Relaxed structures from a DFT study of amorphous Ta2N; melt-quenched

They can include metastable forms, forms that only their symmetry keeps from distorting, and reference structures, such as a clean host or a free molecule. Many lattices were held, and may come from another functional. Learned potentials proposed many of the starting structures, and made any amorphous part.

A cell of the glass (47 N and 94 Ta atoms), relaxed in PBEsol with its volume free:
141
Lattice="12.4979 0 0 0 12.4979 0 0 0 12.4979" pbc="T T T"
Ta 6.651 5.112 0.131
Ta 2.256 11.255 0.121
Ta 3.112 1.418 0.161
N 7.884 6.955 0.195
Ta 1.87 5.532 0.274
N 8.546 11.108 0.269
Ta 7.636 9.162 0.36
Ta 4.519 9.542 0.496
N 0.781 1.82 0.898
Ta 12.233 9.921 0.861
N 10.202 4.142 1.029
Ta 10.087 7.812 0.999
Ta 8.435 3.098 1.108
N 6.365 3.311 1.072
N 5.25 6.217 1.131
Ta 2.022 8.228 1.085
Ta 11.776 5.467 1.19
N 6.27 10.492 1.227
Ta 4.359 4.096 1.459
Ta 5.031 12.154 1.509
N 11.814 11.683 1.81
N 3.031 12.477 1.86
N 8.461 1.221 2.124
Ta 1.581 3.155 2.233
Ta 6.893 7.07 2.245
N 10.852 9.201 2.209
Ta 7.815 11.669 2.194
Ta 1.045 0.248 2.312
Ta 10.433 0.506 2.41
Ta 6.437 1.737 2.472
Ta 4.049 7.175 2.461
N 1.084 9.378 2.506
Ta 9.312 5.299 2.596
N 8.976 7.278 2.732
Ta 2.986 10.568 2.92
N 12.011 5.97 3.128
Ta 5.899 9.516 3.13
Ta 1.512 5.648 3.165
Ta 9.054 9.265 3.258
N 10.858 2.148 3.438
N 5.13 3.049 3.358
Ta 3.705 1.412 3.458
Ta 12.146 10.519 3.639
Ta 6.755 4.732 3.662
N 1.469 1.507 3.805
N 4.08 8.809 3.917
Ta 11.447 3.965 4.019
N 7.568 10.657 4.022
Ta 1.852 8.206 4.083
Ta 8.817 2.003 4.206
Ta 3.869 4.438 4.197
N 3.232 6.439 4.345
N 10.321 10.274 4.458
Ta 5.935 12.074 4.469
N 10.027 5.42 4.563
N 3.842 12.066 4.71
N 12.376 8.671 4.838
Ta 8.607 6.931 4.876
Ta 11.792 0.997 4.991
Ta 5.364 7.196 4.954
Ta 1.776 3.05 5.056
Ta 11.761 6.667 5.054
Ta 9.221 11.778 5.055
Ta 6.102 2.669 5.244
Ta 1.867 12.335 5.307
N 5.413 4.936 5.451
N 12.429 11.499 5.518
Ta 3.937 10.041 5.639
Ta 7.23 9.64 5.861
Ta 9.128 4.166 6.001
Ta 2.171 6.034 6.13
N 2.466 8.239 6.052
Ta 10.674 9.238 6.107
N 8.101 2.263 6.173
N 7.117 7.486 6.226
Ta 1.051 9.747 6.236
N 10.232 7.281 6.4
Ta 4.301 0.854 6.543
Ta 7.308 0.311 6.686
Ta 12.267 4.158 6.685
N 1.858 3.838 6.946
Ta 6.72 5.376 6.906
Ta 9.899 1.539 7.229
Ta 4.05 3.887 7.152
Ta 1.387 1.676 7.468
N 10.34 3.684 7.584
Ta 12.046 11.805 7.565
Ta 8.677 7.535 7.729
Ta 5.856 8.219 7.762
Ta 6.933 2.669 7.903
Ta 9.372 10.945 7.945
Ta 5.321 11.102 7.909
N 3.003 5.904 8.011
Ta 11.519 6.701 7.995
Ta 3.054 8.354 7.96
Ta 2.438 11.3 8.226
N 12.114 1.126 8.575
N 0.132 5.079 8.714
Ta 0.247 8.951 8.681
N 7.019 6.225 8.784
Ta 9.069 5.016 8.861
Ta 1.859 3.835 9.048
Ta 11.577 3.035 9.146
Ta 4.714 6.251 9.086
Ta 4.266 1.969 9.244
N 10.979 10.978 9.286
Ta 7.543 9.816 9.371
Ta 7.709 0.243 9.484
Ta 1.829 6.463 9.739
N 6.408 2.145 9.848
N 6.018 11.323 9.845
Ta 6.455 4.424 9.927
Ta 10.642 0.538 9.995
Ta 1.37 0.819 10.079
Ta 10.153 7.805 10.217
Ta 5.208 9.191 10.345
Ta 8.55 2.713 10.392
N 10.173 4.085 10.441
N 2.07 11.246 10.432
Ta 4.054 11.848 10.546
N 2.614 2.477 10.625
Ta 7.296 7.238 10.551
Ta 2.569 9.165 10.627
Ta 0.037 10.706 10.599
Ta 11.923 5.301 10.653
N 8.515 8.856 10.967
Ta 9.616 10.664 11.064
Ta 3.776 4.113 11.192
N 2.201 7.32 11.623
Ta 0.121 7.795 11.619
N 11.09 9.291 11.647
Ta 0.97 3.136 11.81
Ta 6.611 11.546 11.845
Ta 6.055 2.107 11.892
Ta 9.238 5.361 11.866
N 10.891 6.625 11.944
Ta 4.25 6.859 11.895
Ta 10.795 2.816 12.046
N 4.953 0.417 12.055
Ta 8.892 0.686 12.328
Ta 12.128 0.291 12.436

A cell of the glass (47 N and 94 Ta atoms), relaxed in PBEsol with its volume free:
141
Lattice="12.4879 0 0 0 12.4879 0 0 0 12.4879" pbc="T T T"
N 0.454 7.693 0.053
N 5.537 1.517 0.206
Ta 3.468 1.873 0.344
Ta 5.362 11.726 0.364
N 9.177 12.362 0.366
Ta 5.146 6.606 0.637
N 7.421 7.395 0.633
Ta 11.522 11.498 0.605
N 7.075 10.251 0.734
Ta 12.142 5.906 0.804
Ta 9.412 6.382 0.843
Ta 2.32 7.079 1.113
Ta 8.959 9.144 1.115
N 1.564 1.474 1.226
Ta 7.923 3.938 1.234
Ta 1.031 3.511 1.265
Ta 1.993 11.872 1.402
Ta 9.806 1.378 1.695
N 11.456 2.612 1.67
N 0.484 10.292 1.739
Ta 11.913 8.454 1.776
N 7.731 1.705 2.043
Ta 3.782 4.469 1.989
Ta 7.724 11.756 1.998
Ta 5.679 2.036 2.19
Ta 4.651 9.402 2.155
N 5.447 5.793 2.497
N 10.855 12.14 2.478
Ta 12.464 1.02 2.621
N 12.389 4.729 2.579
Ta 10.33 4.187 2.686
N 10.299 9.18 2.745
N 3.145 10.774 2.701
Ta 7.328 6.847 2.771
Ta 1.919 9.146 2.957
Ta 2.706 1.856 3.051
N 7.989 4.57 3.242
Ta 4.627 12.051 3.168
Ta 1.053 6.235 3.389
N 5.871 8.354 3.397
N 4.389 3.106 3.559
Ta 10.259 7.102 3.583
Ta 4.029 6.967 3.654
Ta 11.728 10.664 3.664
Ta 8.044 2.497 3.95
Ta 5.945 4.462 4.013
N 8.047 11.51 4.024
Ta 0.472 3.366 4.099
Ta 9.028 9.677 4.247
Ta 9.896 0.262 4.308
Ta 6.285 10.298 4.382
Ta 1.991 11.477 4.428
N 3.366 0.563 4.53
N 10.387 5.176 4.454
N 2.041 7.809 4.526
N 8.391 7.601 4.605
Ta 3.038 4.104 4.848
N 5.649 12.189 5.008
Ta 5.105 1.733 5.059
Ta 8.437 5.477 5.122
N 1.027 5.021 5.234
N 10.831 9.227 5.246
Ta 6.293 7.629 5.339
Ta 0.308 8.684 5.403
Ta 12.213 0.756 5.589
Ta 10.471 3.372 5.621
Ta 7.527 0.176 5.748
Ta 3.319 9.073 5.746
N 4.231 7.155 5.82
Ta 11.613 5.931 5.91
Ta 2.259 1.251 6.068
Ta 2.29 6.449 6.146
N 5.491 9.476 6.093
N 8.689 10.122 6.294
Ta 5.16 5.4 6.597
Ta 9.156 8.008 6.649
Ta 7.365 3.067 6.686
Ta 4.62 11.348 6.674
Ta 10.737 10.704 6.813
Ta 0.724 3.548 6.938
N 3.08 4.72 6.889
Ta 1.409 10.987 7.107
N 11.652 2.186 7.204
Ta 9.802 1.146 7.334
N 12.434 9.463 7.308
Ta 3.844 2.894 7.393
N 9.34 3.187 7.372
N 10.662 6.879 7.533
N 6.941 4.68 7.82
Ta 5.968 0.907 7.92
Ta 9.296 5.159 7.908
Ta 5.441 8.827 8.039
N 1.99 1.982 8.13
Ta 1.418 8.12 8.057
Ta 7.851 10.548 8.076
N 7.592 8.529 8.152
N 9.505 11.831 8.243
Ta 0.327 0.778 8.397
Ta 6.969 6.599 8.417
Ta 12.232 5.925 8.594
Ta 3.196 0.201 8.667
Ta 11.236 8.529 8.819
N 0.688 4.091 8.914
Ta 2.582 5.166 8.885
Ta 11.019 3.169 9.041
N 4.558 1.975 9.056
Ta 3.029 9.829 9.193
Ta 5.539 3.969 9.304
Ta 7.997 0.495 9.441
N 9.498 1.865 9.459
N 8.617 6.288 9.616
Ta 10.281 10.893 9.907
Ta 5.544 10.988 9.883
Ta 8.638 8.432 10.032
Ta 0.518 10.975 10.013
Ta 4.687 6.799 10.112
N 4.883 8.938 10.089
Ta 2.825 2.457 10.229
Ta 8.266 3.221 10.575
Ta 5.472 1.186 10.672
Ta 10.339 5.879 10.658
Ta 1.376 7.161 10.744
N 11.734 2.418 10.861
Ta 0.459 4.222 10.946
Ta 10.252 0.895 11.183
Ta 3.039 11.903 11.236
Ta 7.301 6.039 11.334
Ta 7.967 11.188 11.503
Ta 11.109 8.51 11.587
N 9.446 9.727 11.566
Ta 3.06 4.848 11.74
Ta 0.625 1.262 11.788
N 3.416 6.986 11.782
Ta 6.374 8.86 11.855
Ta 3.794 9.127 11.904
N 8.901 4.748 11.958
N 0.967 11.699 11.965
Ta 5.567 3.751 12.094
Ta 1.213 9.624 12.309
Ta 7.615 1.399 12.429
Ta 10.569 3.49 12.377

A cell of the glass (47 N and 94 Ta atoms), relaxed in PBEsol with its volume free:
141
Lattice="12.485 0 0 0 12.485 0 0 0 12.485" pbc="T T T"
N 0.457 7.701 0.037
N 5.549 1.513 0.212
N 9.18 12.339 0.344
Ta 3.481 1.854 0.362
Ta 5.366 11.7 0.372
N 7.462 7.395 0.645
Ta 11.524 11.495 0.587
Ta 5.144 6.598 0.675
N 7.067 10.232 0.746
Ta 12.178 5.899 0.787
Ta 9.446 6.367 0.839
Ta 2.337 7.097 1.145
Ta 8.953 9.14 1.108
N 1.574 1.469 1.235
Ta 7.937 3.931 1.224
Ta 1.043 3.495 1.257
Ta 1.977 11.87 1.409
N 11.465 2.606 1.628
Ta 9.812 1.37 1.663
N 0.502 10.281 1.702
Ta 11.924 8.449 1.753
N 7.744 1.729 2.016
Ta 3.796 4.487 2.023
Ta 7.727 11.744 2.01
Ta 5.684 2.037 2.197
Ta 4.691 9.39 2.172
N 5.449 5.815 2.539
N 10.863 12.149 2.459
Ta 12.464 1.041 2.628
N 12.418 4.725 2.572
Ta 10.363 4.173 2.666
N 10.319 9.164 2.726
N 3.154 10.776 2.68
Ta 7.362 6.833 2.769
Ta 1.933 9.159 2.956
Ta 2.711 1.877 3.068
N 7.975 4.6 3.222
Ta 4.624 12.052 3.18
Ta 1.049 6.254 3.403
N 5.936 8.369 3.409
N 4.396 3.122 3.575
Ta 10.292 7.086 3.563
Ta 11.756 10.671 3.621
Ta 4.064 6.997 3.739
Ta 8.042 2.518 3.924
Ta 5.948 4.481 4.039
N 8.075 11.496 4.042
Ta 0.51 3.386 4.11
Ta 9.062 9.669 4.234
Ta 9.904 0.262 4.286
N 10.42 5.156 4.434
Ta 6.307 10.317 4.417
Ta 1.986 11.501 4.419
N 3.359 0.577 4.544
N 2.069 7.816 4.537
N 8.432 7.581 4.598
Ta 3.054 4.141 4.88
N 5.622 12.193 5.026
Ta 5.082 1.756 5.067
Ta 8.471 5.453 5.1
N 10.907 9.314 5.182
N 1.05 5.053 5.266
Ta 6.351 7.646 5.346
Ta 0.33 8.71 5.411
Ta 12.213 0.764 5.599
Ta 10.473 3.351 5.611
Ta 7.514 0.287 5.659
Ta 3.31 9.153 5.684
Ta 11.617 5.929 5.904
N 4.294 7.25 6
Ta 2.257 1.273 6.083
N 5.538 9.503 6.121
Ta 2.315 6.49 6.185
N 8.749 10.025 6.296
Ta 5.181 5.413 6.64
Ta 7.362 3.103 6.676
Ta 9.095 7.969 6.695
Ta 4.629 11.351 6.701
Ta 10.73 10.699 6.807
Ta 0.701 3.549 6.935
N 3.121 4.761 6.918
Ta 1.417 11.008 7.113
N 11.636 2.181 7.206
Ta 9.787 1.119 7.345
N 12.442 9.482 7.325
Ta 3.852 2.908 7.415
N 9.329 3.175 7.352
N 10.637 6.863 7.525
N 6.959 4.698 7.849
Ta 5.962 0.898 7.907
Ta 9.261 5.154 7.902
Ta 5.037 8.502 7.856
Ta 7.682 10.552 7.912
N 1.994 2.006 8.141
Ta 1.428 8.136 8.08
N 7.385 8.571 8.201
N 9.381 11.763 8.195
Ta 0.326 0.809 8.417
Ta 6.959 6.618 8.471
Ta 12.227 5.939 8.584
Ta 3.179 0.211 8.679
Ta 11.21 8.536 8.79
N 0.672 4.109 8.896
Ta 2.587 5.165 8.909
Ta 10.981 3.177 9.027
N 4.562 1.957 9.069
Ta 5.572 3.927 9.323
Ta 2.999 9.823 9.261
Ta 7.978 0.464 9.425
N 9.466 1.853 9.438
N 8.622 6.308 9.628
Ta 5.507 10.906 9.859
Ta 10.204 10.87 9.859
Ta 8.596 8.464 9.981
N 4.902 8.864 10.021
Ta 0.46 11.031 10.014
Ta 2.836 2.45 10.247
Ta 4.702 6.725 10.183
Ta 8.264 3.222 10.569
Ta 10.344 5.89 10.644
Ta 5.466 1.134 10.678
N 11.738 2.398 10.815
Ta 1.363 7.117 10.752
Ta 0.455 4.22 10.922
Ta 10.257 0.87 11.141
Ta 3.057 11.873 11.247
Ta 7.318 6.032 11.355
N 9.404 9.716 11.536
Ta 7.917 11.189 11.498
Ta 11.084 8.519 11.566
Ta 0.635 1.27 11.769
Ta 3.032 4.827 11.776
N 3.403 6.963 11.811
N 8.92 4.743 11.949
Ta 6.375 8.818 11.865
Ta 3.795 9.087 11.898
N 0.971 11.704 11.96
Ta 5.566 3.748 12.116
Ta 10.579 3.479 12.347
Ta 1.225 9.62 12.251
Ta 7.62 1.385 12.414

A cell of the glass (47 N and 94 Ta atoms), relaxed in PBEsol with its volume free:
141
Lattice="12.5291 0 0 0 12.5291 0 0 0 12.5291" pbc="T T T"
Ta 9.742 9.961 0.131
Ta 10.766 0.283 0.226
Ta 8.934 4.59 0.214
N 10.243 6.317 0.171
Ta 11.69 7.915 0.27
Ta 4.079 8.432 0.383
N 5.703 0.039 0.487
Ta 3.886 4.549 0.495
N 1.166 2.101 0.591
Ta 6.204 6.196 0.559
Ta 7.069 8.942 0.632
Ta 1.613 10.185 0.596
N 0.201 11.819 0.614
Ta 8.328 1.857 0.881
Ta 1.718 6.944 1.289
Ta 4.364 11.43 1.454
Ta 7.381 11.754 1.501
Ta 5.244 1.753 1.594
Ta 11.636 5.327 1.621
Ta 1.53 3.735 1.771
N 5.615 7.857 1.812
N 10.524 8.837 1.847
Ta 9.326 7.007 1.932
Ta 0.072 0.971 2
N 3.335 2.788 2.004
Ta 11.77 10.531 2.126
Ta 10.275 2.96 2.3
Ta 7.175 4.329 2.346
N 9.457 4.907 2.282
N 2.876 5.462 2.256
Ta 5.631 9.678 2.944
Ta 9.861 0.003 3.016
N 4.18 0.311 2.991
Ta 1.863 9.051 2.958
Ta 8.843 9.567 2.994
Ta 4.074 7.062 3.113
Ta 4.123 4.118 3.321
Ta 2.377 1.347 3.357
N 5.873 2.954 3.403
Ta 7.01 7.24 3.388
N 11.218 1.623 3.525
Ta 7.723 1.963 3.623
Ta 11.843 7.921 3.599
Ta 0.103 3.253 4.028
Ta 1.535 5.705 3.969
N 3.721 8.994 3.997
Ta 7.039 11.924 4.186
Ta 9.14 5.037 4.314
Ta 3.526 11.119 4.3
N 1.682 12.139 4.427
N 8.851 11 4.473
Ta 4.811 1.456 4.639
Ta 12.25 0.291 4.725
N 5.488 7.016 4.769
N 5.734 10.518 4.937
Ta 10.758 10.171 5.018
Ta 9.376 7.662 5.127
Ta 10.144 2.532 5.232
N 0.321 6.774 5.158
Ta 6.063 3.859 5.422
Ta 0.937 10.471 5.534
Ta 2.639 3.413 5.552
Ta 2.204 7.995 5.636
Ta 4.098 5.878 5.718
Ta 4.888 8.842 5.849
Ta 9.356 12.287 5.937
Ta 11.838 5.096 6.011
Ta 7.579 9.736 6.057
Ta 2.253 0.587 6.221
Ta 7.002 6.58 6.193
Ta 7.235 1.507 6.283
N 11.046 1.068 6.353
Ta 5.217 11.889 6.541
Ta 12.04 7.977 6.603
N 4.35 4.074 6.704
Ta 8.467 4.119 6.949
N 11.886 10.021 6.909
Ta 0.159 2.336 7.069
N 6.324 8.284 7.22
Ta 4.361 2.09 7.413
N 2.203 2.447 7.383
Ta 11.876 12.04 7.448
Ta 3.097 10.49 7.458
N 1.37 7.629 7.568
N 0.353 4.473 7.729
Ta 9.993 6.54 7.739
N 3.502 0.076 7.791
Ta 9.962 9.779 7.821
N 6.062 0.837 7.902
N 7.841 5.847 7.946
Ta 9.733 1.565 7.988
N 9.769 11.916 8.022
N 7.901 9.906 8.26
Ta 7.629 12.001 8.321
Ta 5.311 4.831 8.366
Ta 3.19 7.859 8.542
Ta 10.932 3.975 8.564
Ta 0.729 9.635 8.604
Ta 5.712 9.838 8.56
Ta 7.778 7.821 8.653
N 8.903 3.26 8.871
Ta 0.403 6.319 8.901
Ta 6.936 2.429 9.04
N 3.509 4.353 9.136
Ta 1.757 12.521 9.117
N 4.963 6.632 9.222
Ta 1.59 3.702 9.308
N 12.412 11.575 9.362
Ta 4.692 0.01 9.48
Ta 8.193 5.02 9.775
Ta 12.071 1.371 9.961
Ta 10.912 8.284 9.989
N 6.346 11.344 9.972
Ta 9.918 12.198 10.148
N 10.152 10.16 10.351
N 5.761 1.585 10.546
Ta 4.082 2.833 10.48
N 11.377 3.326 10.468
Ta 7.986 9.964 10.459
Ta 3.215 10.24 10.488
Ta 3.463 5.912 10.588
Ta 5.677 7.94 10.619
N 3.106 0.103 10.734
Ta 9.403 2.524 10.786
N 3.517 8.098 10.789
Ta 10.901 5.357 10.925
N 12.294 6.912 10.881
Ta 1.444 8.144 11.057
N 2.473 4.02 11.336
Ta 12.15 10.757 11.27
Ta 7.061 0.256 11.356
N 7.319 5.391 11.577
Ta 8.571 7.225 11.556
N 9.022 0.714 11.731
Ta 6.508 3.428 11.741
Ta 0.999 5.357 11.801
Ta 1.447 0.541 11.928
N 7.75 10.766 12.313
Ta 11.937 2.954 12.411
N 4.661 2.742 12.469
N 3.531 10.392 12.497
